Computed properties of VCr3Se5S (P1)

This crystal was modelled from VCr3Se6 (R-3; itself a constructed crystal) by replacing 16.7% of the Se by S in an ordered pattern.

Method
We optimised the atoms and lattice with plane-wave r2SCAN in our DFT code. We then ran the hybrid HSE06 (VASP) on the result.

Computing times, on virtual CPUs of a shared AMD EPYC server
Method | k-points | One run
r2SCAN (our DFT code) | 5×5×5 | 4.5 min on 2 CPUs
HSE06 (VASP) | 3×3×3 | not given
HISS (our DFT code) | 3×3×3 | 3.2 min on 2 CPUs
G0W0@r2SCAN (VASP) | 3×3×3 | not given
evGW0@r2SCAN (VASP) | 2×2×2 | not given
PBEsol+DMFT (w2dynamics) | 6×6×6 | not given
One run is the wall time to compute the 10-atom cell from scratch, at fixed geometry with those k-points, plus any analysis of its bands, orbitals and charges, which differs between methods. Semilocal runs correct the energies, forces and stresses of HISS (our DFT code) for a coarse k-mesh, and a single run's time leaves them out. DMFT's k-points and times are for primitive cells, which can have fewer atoms, and one run covers its bands and all the iterations of its loop.

The formation energy's elemental references include the S8 molecule. Bulk VCr3Se5S was computed with parallel spins. At its relaxed geometry under PBEsol, the lower of two antiparallel starts ends within 15 meV per magnetic atom, so the true order is left open.

Structure
{"space_group": "P1 (No. 1)", "abc_angstrom": [6.288, 6.314, 6.764], "angles": [90.83, 116.29, 119.78], "sites": [["V", "1a", 0.9932, 0.5022, 0.5069], ["Cr", "1a", 0.9962, 0.9918, 0.9941], ["Cr", "1a", 0.6578, 0.3315, 0.9747], ["Cr", "1a", 0.3432, 0.673, 0.0192], ["S", "1a", 0.876, 0.599, 0.7779], ["Se", "1a", 0.1418, 0.4024, 0.2376], ["Se", "1a", 0.1674, 0.2577, 0.7552], ["Se", "1a", 0.8278, 0.7413, 0.2416], ["Se", "1a", 0.5001, 0.9053, 0.7539], ["Se", "1a", 0.4965, 0.0959, 0.2389]]}

Properties
Band gap (eV): r2SCAN gives 0.24, HSE06 gives 0.49
Formation energy (eV/atom): r2SCAN gives −0.931
Spin moment per atom (μB): r2SCAN gives 1.10, HSE06 gives 1.10
Volume per atom (Å³): r2SCAN gives 19.93

The r2SCAN gap is so narrow that the bands may be crossed or inverted. PBEsol in our DFT code disagrees on the formation energy, giving −0.582 eV/atom. The hybrid HISS in our DFT code disagrees on the band gap, giving 0.84 eV. Dynamical mean-field theory (PBEsol+DMFT in w2dynamics; U = 4.5 eV and J = 0.7 eV on Cr d; U = 4.9 eV and J = 0.64 eV on V d; a static U of 3 eV on S p and 3 eV on Se p) describes the paramagnet at 600 K. Such results depend on U and J, and a gap is typically 0.6 eV off. The paramagnet is an insulator, whose states are 59% V and Cr d just below the gap and 78% just above. It has a gap of about 0.2 eV and unscreened d moments of up to 3.2 μB.

Stability
At 0 K, r2SCAN finds no imaginary vibration at the zone centre. Its r2SCAN energy of mixing from VCr3Se6 and VCr3S6 in the R-3 structure is +4 meV/atom.